Relaxed structures from a DFT study of the reaction Te (adatom) + Si (top layer) → Te (top layer) + Si (adatom) (incorporation of an adatom) on clean Si(001)-2×1, strained by +1.5% in its plane

They can include metastable forms and reference structures, such as a clean host or a free molecule. Learned potentials proposed many of the starting structures, and made any amorphous part.

A slab (H32Si112Te), relaxed in r2SCAN+rVV10 with the first 64 atoms held:
145
Lattice="15.6054 0 0 0 15.6054 0 0 0 25" pbc="T T F"
H 1.951 0.807 6
H 5.852 0.807 6
H 9.753 0.807 6
H 13.655 0.807 6
H 1.951 3.094 6
H 5.852 3.094 6
H 9.753 3.094 6
H 13.655 3.094 6
H 1.951 4.708 6
H 5.852 4.708 6
H 9.753 4.708 6
H 13.655 4.708 6
H 1.951 6.996 6
H 5.852 6.996 6
H 9.753 6.996 6
H 13.655 6.996 6
H 1.951 8.61 6
H 5.852 8.61 6
H 9.753 8.61 6
H 13.655 8.61 6
H 1.951 10.897 6
H 5.852 10.897 6
H 9.753 10.897 6
H 13.655 10.897 6
H 1.951 12.511 6
H 5.852 12.511 6
H 9.753 12.511 6
H 13.655 12.511 6
H 1.951 14.798 6
H 5.852 14.798 6
H 9.753 14.798 6
H 13.655 14.798 6
Si 1.951 1.951 6.955
Si 5.852 1.951 6.955
Si 9.753 1.951 6.955
Si 13.655 1.951 6.955
Si 1.951 5.852 6.955
Si 5.852 5.852 6.955
Si 9.753 5.852 6.955
Si 13.655 5.852 6.955
Si 1.951 9.753 6.955
Si 5.852 9.753 6.955
Si 9.753 9.753 6.955
Si 13.655 9.753 6.955
Si 1.951 13.655 6.955
Si 5.852 13.655 6.955
Si 9.753 13.655 6.955
Si 13.655 13.655 6.955
Si 0 1.951 8.3
Si 3.901 1.951 8.3
Si 7.803 1.951 8.3
Si 11.704 1.951 8.3
Si 0 5.852 8.3
Si 3.901 5.852 8.3
Si 7.803 5.852 8.3
Si 11.704 5.852 8.3
Si 0 9.753 8.3
Si 3.901 9.753 8.3
Si 7.803 9.753 8.3
Si 11.704 9.753 8.3
Si 0 13.655 8.3
Si 3.901 13.655 8.3
Si 7.803 13.655 8.3
Si 11.704 13.655 8.3
Si 3.964 0 9.638
Si 7.788 0 9.645
Si 11.767 0 9.64
Si 15.59 0 9.646
Si 3.917 3.9 9.642
Si 7.745 3.901 9.642
Si 11.72 3.899 9.642
Si 15.547 3.898 9.634
Si 3.965 7.803 9.64
Si 7.785 7.803 9.647
Si 11.751 7.803 9.647
Si 15.588 7.803 9.645
Si 3.917 11.706 9.642
Si 7.745 11.705 9.642
Si 11.72 11.707 9.642
Si 15.547 11.707 9.634
Si 1.985 0 10.88
Si 9.788 0 10.883
Si 1.918 3.9 10.877
Si 9.727 3.899 10.886
Si 1.984 7.803 10.88
Si 9.773 7.803 10.903
Si 1.918 11.706 10.878
Si 9.727 11.705 10.886
Si 5.878 0 11.088
Si 13.681 0 11.092
Si 5.823 3.898 11.085
Si 13.632 3.89 11.077
Si 5.877 7.803 11.094
Si 13.674 7.803 11.085
Si 5.823 11.707 11.085
Si 13.633 11.715 11.077
Si 9.75 1.948 12.193
Si 1.949 1.951 12.187
Si 9.722 5.842 12.199
Si 1.951 5.85 12.184
Si 1.951 9.755 12.185
Si 9.723 9.764 12.2
Si 1.949 13.655 12.187
Si 9.752 13.657 12.192
Si 5.848 1.949 12.485
Si 13.652 1.951 12.491
Si 5.85 5.842 12.484
Si 13.675 5.839 12.466
Si 5.85 9.764 12.484
Si 13.675 9.767 12.466
Si 5.848 13.657 12.485
Si 13.653 13.655 12.492
Si 3.782 1.849 13.715
Si 11.585 1.83 13.726
Si 7.912 2.044 13.719
Si 0.116 2.054 13.716
Si 0.122 5.743 13.713
Si 7.911 5.748 13.713
Si 11.608 5.841 13.679
Si 3.784 5.952 13.71
Si 3.784 9.654 13.71
Si 11.608 9.767 13.681
Si 0.122 9.862 13.714
Si 7.911 9.858 13.714
Si 0.117 13.552 13.716
Si 7.913 13.56 13.718
Si 3.782 13.758 13.715
Si 11.585 13.775 13.726
Si 0.997 0 14.441
Si 8.799 -0.001 14.444
Si 10.655 3.847 14.449
Si 2.902 3.902 14.442
Si 0.995 7.803 14.435
Si 2.901 11.705 14.441
Si 10.655 11.759 14.452
Si 8.506 7.803 14.724
Si 10.839 7.803 14.736
Si 3.225 0.001 15.13
Si 0.672 3.899 15.135
Si 8.44 3.897 15.127
Si 3.222 7.803 15.12
Si 0.672 11.706 15.136
Si 8.439 11.708 15.129
Si 11.029 0 15.152
Te 9.7 7.802 16.972

A slab (H32Si112Te), relaxed in r2SCAN+rVV10 with the first 64 atoms held:
145
Lattice="15.6054 0 0 0 15.6054 0 0 0 25" pbc="T T F"
H 1.951 0.807 6
H 5.852 0.807 6
H 9.753 0.807 6
H 13.655 0.807 6
H 1.951 3.094 6
H 5.852 3.094 6
H 9.753 3.094 6
H 13.655 3.094 6
H 1.951 4.708 6
H 5.852 4.708 6
H 9.753 4.708 6
H 13.655 4.708 6
H 1.951 6.996 6
H 5.852 6.996 6
H 9.753 6.996 6
H 13.655 6.996 6
H 1.951 8.61 6
H 5.852 8.61 6
H 9.753 8.61 6
H 13.655 8.61 6
H 1.951 10.897 6
H 5.852 10.897 6
H 9.753 10.897 6
H 13.655 10.897 6
H 1.951 12.511 6
H 5.852 12.511 6
H 9.753 12.511 6
H 13.655 12.511 6
H 1.951 14.798 6
H 5.852 14.798 6
H 9.753 14.798 6
H 13.655 14.798 6
Si 1.951 1.951 6.955
Si 5.852 1.951 6.955
Si 9.753 1.951 6.955
Si 13.655 1.951 6.955
Si 1.951 5.852 6.955
Si 5.852 5.852 6.955
Si 9.753 5.852 6.955
Si 13.655 5.852 6.955
Si 1.951 9.753 6.955
Si 5.852 9.753 6.955
Si 9.753 9.753 6.955
Si 13.655 9.753 6.955
Si 1.951 13.655 6.955
Si 5.852 13.655 6.955
Si 9.753 13.655 6.955
Si 13.655 13.655 6.955
Si 0 1.951 8.3
Si 3.901 1.951 8.3
Si 7.803 1.951 8.3
Si 11.704 1.951 8.3
Si 0 5.852 8.3
Si 3.901 5.852 8.3
Si 7.803 5.852 8.3
Si 11.704 5.852 8.3
Si 0 9.753 8.3
Si 3.901 9.753 8.3
Si 7.803 9.753 8.3
Si 11.704 9.753 8.3
Si 0 13.655 8.3
Si 3.901 13.655 8.3
Si 7.803 13.655 8.3
Si 11.704 13.655 8.3
Si 3.96 0 9.639
Si 15.583 0.001 9.643
Si 15.536 3.902 9.639
Si 3.958 7.794 9.625
Si 7.794 7.799 9.644
Si 11.784 7.79 9.627
Si 15.597 7.801 9.642
Si 3.913 11.71 9.633
Si 7.747 11.708 9.63
Si 11.749 11.719 9.622
Si 15.552 11.707 9.634
Si 3.922 3.906 9.656
Si 7.741 3.906 9.652
Si 11.694 3.909 9.666
Si 7.783 15.595 9.656
Si 11.74 15.594 9.663
Si 9.754 11.717 10.829
Si 1.977 0.005 10.878
Si 1.912 3.904 10.879
Si 9.695 3.932 10.937
Si 9.811 7.746 10.861
Si 1.99 7.801 10.879
Si 1.923 11.703 10.88
Si 9.758 15.568 10.943
Si 5.873 0.008 11.095
Si 13.673 0.009 11.091
Si 5.833 3.92 11.114
Si 13.62 3.911 11.09
Si 5.863 7.776 11.059
Si 13.694 7.796 11.082
Si 5.82 11.717 11.064
Si 13.644 11.709 11.079
Si 9.849 9.75 12.03
Si 9.724 1.945 12.209
Si 1.942 1.953 12.189
Si 1.947 5.853 12.19
Si 1.97 9.752 12.188
Si 1.945 13.657 12.179
Si 9.708 5.879 12.298
Si 9.718 13.571 12.269
Si 5.818 9.741 12.394
Si 5.844 1.959 12.497
Si 13.646 1.961 12.489
Si 5.871 5.875 12.534
Si 13.646 5.856 12.495
Si 13.689 9.756 12.459
Si 5.82 13.655 12.485
Si 13.675 13.66 12.481
Si 7.968 9.717 13.359
Si 11.621 9.65 13.649
Si 3.774 1.855 13.717
Si 11.568 1.908 13.704
Si 0.108 2.06 13.719
Si 7.897 2.081 13.744
Si 0.111 5.753 13.716
Si 3.781 5.962 13.717
Si 3.808 9.647 13.718
Si 0.134 9.854 13.705
Si 0.126 13.553 13.716
Si 3.764 13.765 13.712
Si 11.626 13.762 13.746
Si 11.601 6 13.759
Si 7.834 13.557 13.798
Si 7.902 5.913 13.861
Si 0.994 0.008 14.443
Si 2.898 3.912 14.445
Si 10.698 3.971 14.448
Si 1.003 7.801 14.443
Si 2.914 11.698 14.434
Si 10.853 11.685 14.436
Si 8.759 0.017 14.476
Si 8.659 8.025 14.83
Si 8.513 11.474 14.799
Si 3.222 0.007 15.134
Si 10.994 0.031 15.061
Si 0.669 3.907 15.131
Si 8.479 3.95 15.117
Si 3.233 7.806 15.135
Si 0.686 11.698 15.124
Si 11.053 7.873 15.152
Te 8.034 9.817 16.721

A slab (H32Si112Te), relaxed in r2SCAN+rVV10 with the first 64 atoms held:
145
Lattice="15.6054 0 0 0 15.6054 0 0 0 25" pbc="T T F"
H 1.951 0.807 6
H 5.852 0.807 6
H 9.753 0.807 6
H 13.655 0.807 6
H 1.951 3.094 6
H 5.852 3.094 6
H 9.753 3.094 6
H 13.655 3.094 6
H 1.951 4.708 6
H 5.852 4.708 6
H 9.753 4.708 6
H 13.655 4.708 6
H 1.951 6.996 6
H 5.852 6.996 6
H 9.753 6.996 6
H 13.655 6.996 6
H 1.951 8.61 6
H 5.852 8.61 6
H 9.753 8.61 6
H 13.655 8.61 6
H 1.951 10.897 6
H 5.852 10.897 6
H 9.753 10.897 6
H 13.655 10.897 6
H 1.951 12.511 6
H 5.852 12.511 6
H 9.753 12.511 6
H 13.655 12.511 6
H 1.951 14.798 6
H 5.852 14.798 6
H 9.753 14.798 6
H 13.655 14.798 6
Si 1.951 1.951 6.955
Si 5.852 1.951 6.955
Si 9.753 1.951 6.955
Si 13.655 1.951 6.955
Si 1.951 5.852 6.955
Si 5.852 5.852 6.955
Si 9.753 5.852 6.955
Si 13.655 5.852 6.955
Si 1.951 9.753 6.955
Si 5.852 9.753 6.955
Si 9.753 9.753 6.955
Si 13.655 9.753 6.955
Si 1.951 13.655 6.955
Si 5.852 13.655 6.955
Si 9.753 13.655 6.955
Si 13.655 13.655 6.955
Si 0 1.951 8.3
Si 3.901 1.951 8.3
Si 7.803 1.951 8.3
Si 11.704 1.951 8.3
Si 0 5.852 8.3
Si 3.901 5.852 8.3
Si 7.803 5.852 8.3
Si 11.704 5.852 8.3
Si 0 9.753 8.3
Si 3.901 9.753 8.3
Si 7.803 9.753 8.3
Si 11.704 9.753 8.3
Si 0 13.655 8.3
Si 3.901 13.655 8.3
Si 7.803 13.655 8.3
Si 11.704 13.655 8.3
Si 15.536 0.001 9.639
Si 3.957 3.893 9.625
Si 7.792 3.897 9.644
Si 11.784 3.888 9.627
Si 15.597 3.899 9.642
Si 3.913 7.809 9.633
Si 7.746 7.807 9.63
Si 11.749 7.818 9.622
Si 15.553 7.806 9.633
Si 3.96 11.704 9.639
Si 15.583 11.705 9.643
Si 3.921 0.004 9.655
Si 7.74 0.005 9.652
Si 11.694 0.007 9.666
Si 7.784 11.694 9.657
Si 11.74 11.693 9.663
Si 9.754 7.814 10.829
Si 1.912 0.003 10.879
Si 9.695 0.027 10.938
Si 9.81 3.841 10.86
Si 1.989 3.9 10.879
Si 1.923 7.801 10.88
Si 1.977 11.709 10.878
Si 9.76 11.664 10.945
Si 5.832 0.02 11.114
Si 13.62 0.01 11.089
Si 5.861 3.875 11.06
Si 13.694 3.895 11.081
Si 5.819 7.815 11.064
Si 13.644 7.808 11.078
Si 5.872 11.712 11.094
Si 13.674 11.714 11.091
Si 9.848 5.845 12.027
Si 1.947 1.952 12.191
Si 1.97 5.851 12.189
Si 1.945 9.756 12.178
Si 9.726 13.646 12.211
Si 1.943 13.658 12.188
Si 9.705 1.974 12.298
Si 9.719 9.666 12.272
Si 5.817 5.84 12.395
Si 5.869 1.974 12.534
Si 13.646 1.955 12.495
Si 13.689 5.855 12.457
Si 5.818 9.754 12.485
Si 13.675 9.759 12.481
Si 5.842 13.663 12.496
Si 13.647 13.666 12.489
Si 7.968 5.816 13.357
Si 11.619 5.752 13.642
Si 0.111 1.853 13.716
Si 3.78 2.063 13.718
Si 3.806 5.745 13.719
Si 0.132 5.954 13.705
Si 0.127 9.653 13.716
Si 3.762 9.865 13.713
Si 3.773 13.56 13.717
Si 11.57 13.614 13.704
Si 0.109 13.766 13.719
Si 7.896 13.785 13.744
Si 11.6 2.102 13.758
Si 7.831 9.658 13.798
Si 11.629 9.866 13.751
Si 7.9 2.012 13.86
Si 2.897 0.012 14.445
Si 10.697 0.073 14.445
Si 1.004 3.901 14.442
Si 2.912 7.797 14.433
Si 10.849 7.789 14.429
Si 0.995 11.714 14.442
Si 8.758 11.723 14.475
Si 8.656 4.125 14.829
Si 8.51 7.574 14.797
Si 0.668 0.007 15.133
Si 8.478 0.049 15.116
Si 3.232 3.905 15.14
Si 11.051 3.975 15.147
Si 0.684 7.799 15.125
Si 3.223 11.712 15.136
Si 10.993 11.739 15.064
Te 8.028 5.916 16.718

A slab (H32Si112Te), relaxed in r2SCAN+rVV10 with the first 64 atoms held:
145
Lattice="15.6054 0 0 0 15.6054 0 0 0 25" pbc="T T F"
H 1.951 0.807 6
H 5.852 0.807 6
H 9.753 0.807 6
H 13.655 0.807 6
H 1.951 3.094 6
H 5.852 3.094 6
H 9.753 3.094 6
H 13.655 3.094 6
H 1.951 4.708 6
H 5.852 4.708 6
H 9.753 4.708 6
H 13.655 4.708 6
H 1.951 6.996 6
H 5.852 6.996 6
H 9.753 6.996 6
H 13.655 6.996 6
H 1.951 8.61 6
H 5.852 8.61 6
H 9.753 8.61 6
H 13.655 8.61 6
H 1.951 10.897 6
H 5.852 10.897 6
H 9.753 10.897 6
H 13.655 10.897 6
H 1.951 12.511 6
H 5.852 12.511 6
H 9.753 12.511 6
H 13.655 12.511 6
H 1.951 14.798 6
H 5.852 14.798 6
H 9.753 14.798 6
H 13.655 14.798 6
Si 1.951 1.951 6.955
Si 5.852 1.951 6.955
Si 9.753 1.951 6.955
Si 13.655 1.951 6.955
Si 1.951 5.852 6.955
Si 5.852 5.852 6.955
Si 9.753 5.852 6.955
Si 13.655 5.852 6.955
Si 1.951 9.753 6.955
Si 5.852 9.753 6.955
Si 9.753 9.753 6.955
Si 13.655 9.753 6.955
Si 1.951 13.655 6.955
Si 5.852 13.655 6.955
Si 9.753 13.655 6.955
Si 13.655 13.655 6.955
Si 0 1.951 8.3
Si 3.901 1.951 8.3
Si 7.803 1.951 8.3
Si 11.704 1.951 8.3
Si 0 5.852 8.3
Si 3.901 5.852 8.3
Si 7.803 5.852 8.3
Si 11.704 5.852 8.3
Si 0 9.753 8.3
Si 3.901 9.753 8.3
Si 7.803 9.753 8.3
Si 11.704 9.753 8.3
Si 0 13.655 8.3
Si 3.901 13.655 8.3
Si 7.803 13.655 8.3
Si 11.704 13.655 8.3
Si 3.908 0.003 9.635
Si 7.772 0.004 9.63
Si 3.967 3.901 9.636
Si 7.793 3.901 9.637
Si 11.764 3.901 9.638
Si 3.907 7.8 9.636
Si 7.771 7.799 9.629
Si 3.965 11.704 9.624
Si 7.806 11.704 9.636
Si 11.761 11.704 9.645
Si 15.566 11.704 9.642
Si 15.584 3.902 9.65
Si 11.72 7.81 9.661
Si 15.53 7.809 9.654
Si 11.721 15.598 9.661
Si 15.531 15.599 9.654
Si 1.97 11.703 10.844
Si 1.987 3.901 10.877
Si 9.784 3.902 10.878
Si 1.908 7.804 10.892
Si 9.731 7.825 10.917
Si 9.791 11.704 10.901
Si 1.909 15.602 10.892
Si 9.733 15.583 10.918
Si 5.838 0.044 11.022
Si 5.838 7.76 11.022
Si 5.884 11.705 11.045
Si 5.884 3.902 11.075
Si 13.675 3.902 11.099
Si 13.624 7.83 11.133
Si 13.669 11.705 11.114
Si 13.625 15.58 11.133
Si 1.954 1.951 12.198
Si 9.756 1.955 12.185
Si 1.954 5.85 12.2
Si 9.756 5.848 12.185
Si 1.945 9.785 12.177
Si 9.738 9.775 12.235
Si 1.944 13.622 12.178
Si 9.737 13.632 12.235
Si 5.905 9.701 12.364
Si 5.904 13.708 12.363
Si 13.633 1.948 12.503
Si 5.87 1.958 12.465
Si 5.87 5.846 12.465
Si 13.632 5.857 12.502
Si 13.623 9.796 12.563
Si 13.621 13.615 12.562
Si 3.876 9.753 13.566
Si 3.875 13.656 13.564
Si 7.92 1.849 13.705
Si 0.109 1.858 13.715
Si 11.564 2.041 13.73
Si 3.813 2.069 13.704
Si 3.814 5.736 13.705
Si 11.563 5.766 13.729
Si 0.108 5.945 13.718
Si 7.92 5.956 13.706
Si 7.878 9.684 13.658
Si 7.877 13.722 13.657
Si 0.15 9.716 13.775
Si 11.529 9.916 13.829
Si 11.529 13.494 13.826
Si 0.149 13.693 13.775
Si 2.935 0.027 14.427
Si 1.008 3.902 14.448
Si 8.788 3.902 14.439
Si 2.938 7.778 14.431
Si 10.666 7.832 14.425
Si 10.668 15.579 14.424
Si 1.094 11.705 14.659
Si 3.66 11.705 14.825
Si 8.017 11.704 14.833
Si 0.713 -0.001 15.097
Si 3.244 3.902 15.127
Si 11.009 3.903 15.128
Si 0.713 7.806 15.098
Si 8.433 7.833 15.074
Si 8.436 15.575 15.068
Si 10.744 11.706 15.312
Te 5.791 11.702 16.407

A slab (H32Si112Te), relaxed in r2SCAN+rVV10 with the first 64 atoms held:
145
Lattice="15.6054 0 0 0 15.6054 0 0 0 25" pbc="T T F"
H 1.951 0.807 6
H 5.852 0.807 6
H 9.753 0.807 6
H 13.655 0.807 6
H 1.951 3.094 6
H 5.852 3.094 6
H 9.753 3.094 6
H 13.655 3.094 6
H 1.951 4.708 6
H 5.852 4.708 6
H 9.753 4.708 6
H 13.655 4.708 6
H 1.951 6.996 6
H 5.852 6.996 6
H 9.753 6.996 6
H 13.655 6.996 6
H 1.951 8.61 6
H 5.852 8.61 6
H 9.753 8.61 6
H 13.655 8.61 6
H 1.951 10.897 6
H 5.852 10.897 6
H 9.753 10.897 6
H 13.655 10.897 6
H 1.951 12.511 6
H 5.852 12.511 6
H 9.753 12.511 6
H 13.655 12.511 6
H 1.951 14.798 6
H 5.852 14.798 6
H 9.753 14.798 6
H 13.655 14.798 6
Si 1.951 1.951 6.955
Si 5.852 1.951 6.955
Si 9.753 1.951 6.955
Si 13.655 1.951 6.955
Si 1.951 5.852 6.955
Si 5.852 5.852 6.955
Si 9.753 5.852 6.955
Si 13.655 5.852 6.955
Si 1.951 9.753 6.955
Si 5.852 9.753 6.955
Si 9.753 9.753 6.955
Si 13.655 9.753 6.955
Si 1.951 13.655 6.955
Si 5.852 13.655 6.955
Si 9.753 13.655 6.955
Si 13.655 13.655 6.955
Si 0 1.951 8.3
Si 3.901 1.951 8.3
Si 7.803 1.951 8.3
Si 11.704 1.951 8.3
Si 0 5.852 8.3
Si 3.901 5.852 8.3
Si 7.803 5.852 8.3
Si 11.704 5.852 8.3
Si 0 9.753 8.3
Si 3.901 9.753 8.3
Si 7.803 9.753 8.3
Si 11.704 9.753 8.3
Si 0 13.655 8.3
Si 3.901 13.655 8.3
Si 7.803 13.655 8.3
Si 11.704 13.655 8.3
Si 3.903 0.006 9.631
Si 7.765 0.005 9.629
Si 3.96 3.901 9.636
Si 7.79 3.901 9.642
Si 11.768 3.901 9.64
Si 15.587 3.901 9.649
Si 3.902 7.796 9.631
Si 7.765 7.798 9.629
Si 3.948 11.704 9.627
Si 7.79 11.704 9.632
Si 11.766 11.704 9.645
Si 15.572 11.704 9.643
Si 11.733 7.809 9.662
Si 15.541 7.807 9.656
Si 11.733 15.599 9.661
Si 15.542 15.601 9.657
Si 1.918 -0.001 10.899
Si 1.983 3.901 10.882
Si 9.788 3.901 10.88
Si 1.918 7.803 10.9
Si 9.736 7.811 10.901
Si 1.963 11.704 10.865
Si 9.783 11.704 10.879
Si 9.736 15.597 10.901
Si 5.83 0.045 11.02
Si 5.83 7.759 11.02
Si 5.87 11.705 11.044
Si 5.877 3.902 11.076
Si 13.678 3.902 11.102
Si 13.635 7.83 11.142
Si 13.672 11.705 11.117
Si 13.634 15.578 11.142
Si 1.953 1.956 12.198
Si 9.75 1.955 12.192
Si 1.953 5.846 12.199
Si 9.75 5.848 12.193
Si 1.922 9.771 12.179
Si 9.727 9.772 12.201
Si 1.922 13.636 12.179
Si 9.727 13.637 12.201
Si 5.867 9.699 12.363
Si 5.867 13.71 12.362
Si 13.648 1.949 12.51
Si 5.848 1.958 12.468
Si 5.848 5.846 12.468
Si 13.647 5.855 12.51
Si 13.671 9.802 12.577
Si 13.67 13.607 12.576
Si 3.841 9.745 13.57
Si 7.866 9.651 13.627
Si 3.841 13.663 13.569
Si 7.865 13.757 13.626
Si 0.12 1.86 13.728
Si 7.903 1.853 13.703
Si 3.796 2.072 13.715
Si 11.571 2.051 13.735
Si 3.797 5.731 13.716
Si 11.571 5.754 13.735
Si 0.119 5.943 13.73
Si 7.902 5.951 13.704
Si 0.201 9.751 13.795
Si 11.53 9.856 13.782
Si 11.53 13.553 13.781
Si 0.201 13.658 13.795
Si 2.911 0.034 14.429
Si 10.632 0.01 14.436
Si 8.778 3.902 14.445
Si 2.913 7.77 14.43
Si 10.632 7.795 14.436
Si 1.016 3.902 14.454
Si 7.967 11.704 14.749
Si 3.573 11.705 14.811
Si 1.027 11.705 14.931
Si 10.568 11.704 14.989
Si 3.249 3.902 15.145
Si 11.003 3.902 15.139
Si 0.704 7.811 15.095
Si 8.404 7.827 15.083
Si 0.703 15.598 15.096
Si 8.404 15.581 15.081
Te 5.777 11.705 16.382

A slab (H32Si112Te), relaxed in r2SCAN+rVV10 with the first 64 atoms held:
145
Lattice="15.6054 0 0 0 15.6054 0 0 0 25" pbc="T T F"
H 1.951 0.807 6
H 5.852 0.807 6
H 9.753 0.807 6
H 13.655 0.807 6
H 1.951 3.094 6
H 5.852 3.094 6
H 9.753 3.094 6
H 13.655 3.094 6
H 1.951 4.708 6
H 5.852 4.708 6
H 9.753 4.708 6
H 13.655 4.708 6
H 1.951 6.996 6
H 5.852 6.996 6
H 9.753 6.996 6
H 13.655 6.996 6
H 1.951 8.61 6
H 5.852 8.61 6
H 9.753 8.61 6
H 13.655 8.61 6
H 1.951 10.897 6
H 5.852 10.897 6
H 9.753 10.897 6
H 13.655 10.897 6
H 1.951 12.511 6
H 5.852 12.511 6
H 9.753 12.511 6
H 13.655 12.511 6
H 1.951 14.798 6
H 5.852 14.798 6
H 9.753 14.798 6
H 13.655 14.798 6
Si 1.951 1.951 6.955
Si 5.852 1.951 6.955
Si 9.753 1.951 6.955
Si 13.655 1.951 6.955
Si 1.951 5.852 6.955
Si 5.852 5.852 6.955
Si 9.753 5.852 6.955
Si 13.655 5.852 6.955
Si 1.951 9.753 6.955
Si 5.852 9.753 6.955
Si 9.753 9.753 6.955
Si 13.655 9.753 6.955
Si 1.951 13.655 6.955
Si 5.852 13.655 6.955
Si 9.753 13.655 6.955
Si 13.655 13.655 6.955
Si 0 1.951 8.3
Si 3.901 1.951 8.3
Si 7.803 1.951 8.3
Si 11.704 1.951 8.3
Si 0 5.852 8.3
Si 3.901 5.852 8.3
Si 7.803 5.852 8.3
Si 11.704 5.852 8.3
Si 0 9.753 8.3
Si 3.901 9.753 8.3
Si 7.803 9.753 8.3
Si 11.704 9.753 8.3
Si 0 13.655 8.3
Si 3.901 13.655 8.3
Si 7.803 13.655 8.3
Si 11.704 13.655 8.3
Si 7.743 0.001 9.635
Si 7.794 3.901 9.646
Si 3.919 7.8 9.639
Si 7.755 7.8 9.627
Si 11.72 7.792 9.61
Si 15.553 7.803 9.631
Si 3.96 11.705 9.642
Si 7.799 11.708 9.642
Si 11.739 11.715 9.631
Si 15.595 11.701 9.649
Si 15.555 15.602 9.648
Si 3.943 3.908 9.653
Si 11.755 3.903 9.654
Si 15.581 3.909 9.652
Si 3.905 15.6 9.659
Si 11.733 15.601 9.651
Si 9.726 -0.001 10.87
Si 1.96 3.924 10.92
Si 9.776 3.902 10.917
Si 1.927 7.817 10.883
Si 9.742 7.801 10.856
Si 1.99 11.715 10.905
Si 9.778 11.707 10.912
Si 1.911 15.579 10.926
Si 13.617 7.776 11.035
Si 13.653 11.732 11.046
Si 5.829 0 11.085
Si 5.879 3.885 11.077
Si 13.677 3.901 11.103
Si 5.841 7.802 11.061
Si 5.893 11.728 11.07
Si 13.649 15.584 11.105
Si 9.742 1.933 12.196
Si 1.941 1.954 12.202
Si 1.919 5.903 12.235
Si 9.797 5.885 12.18
Si 9.815 9.723 12.172
Si 2.018 9.75 12.194
Si 9.75 13.671 12.2
Si 13.568 9.75 12.341
Si 1.931 13.632 12.264
Si 5.842 5.849 12.449
Si 5.874 9.758 12.43
Si 5.854 1.945 12.494
Si 13.662 1.937 12.488
Si 13.625 5.866 12.489
Si 13.694 13.63 12.522
Si 5.863 13.666 12.492
Si 0.022 9.759 13.458
Si 7.935 5.815 13.607
Si 7.957 9.798 13.592
Si 0.113 1.836 13.73
Si 7.918 1.803 13.73
Si 3.777 2.039 13.707
Si 11.593 2.015 13.706
Si 3.806 5.764 13.717
Si 11.569 5.891 13.717
Si 11.597 9.724 13.696
Si 3.871 9.905 13.707
Si 3.809 13.539 13.728
Si 11.606 13.578 13.707
Si 7.924 13.799 13.731
Si 0.057 5.982 13.773
Si 0.141 13.583 13.82
Si 8.823 3.825 14.437
Si 3.076 7.861 14.42
Si 8.848 11.782 14.433
Si 2.923 15.577 14.439
Si 0.973 3.913 14.464
Si 10.691 15.596 14.466
Si 0.764 7.98 14.915
Si 0.941 11.539 14.877
Si 11.038 3.932 14.978
Si 11.065 11.665 14.981
Si 3.206 3.906 15.087
Si 11.287 7.817 15.099
Si 0.709 15.557 15.071
Te 8.585 7.813 15.201
Si 3.324 11.695 15.174
Si 8.46 15.603 15.187
Si 15.184 9.841 15.827
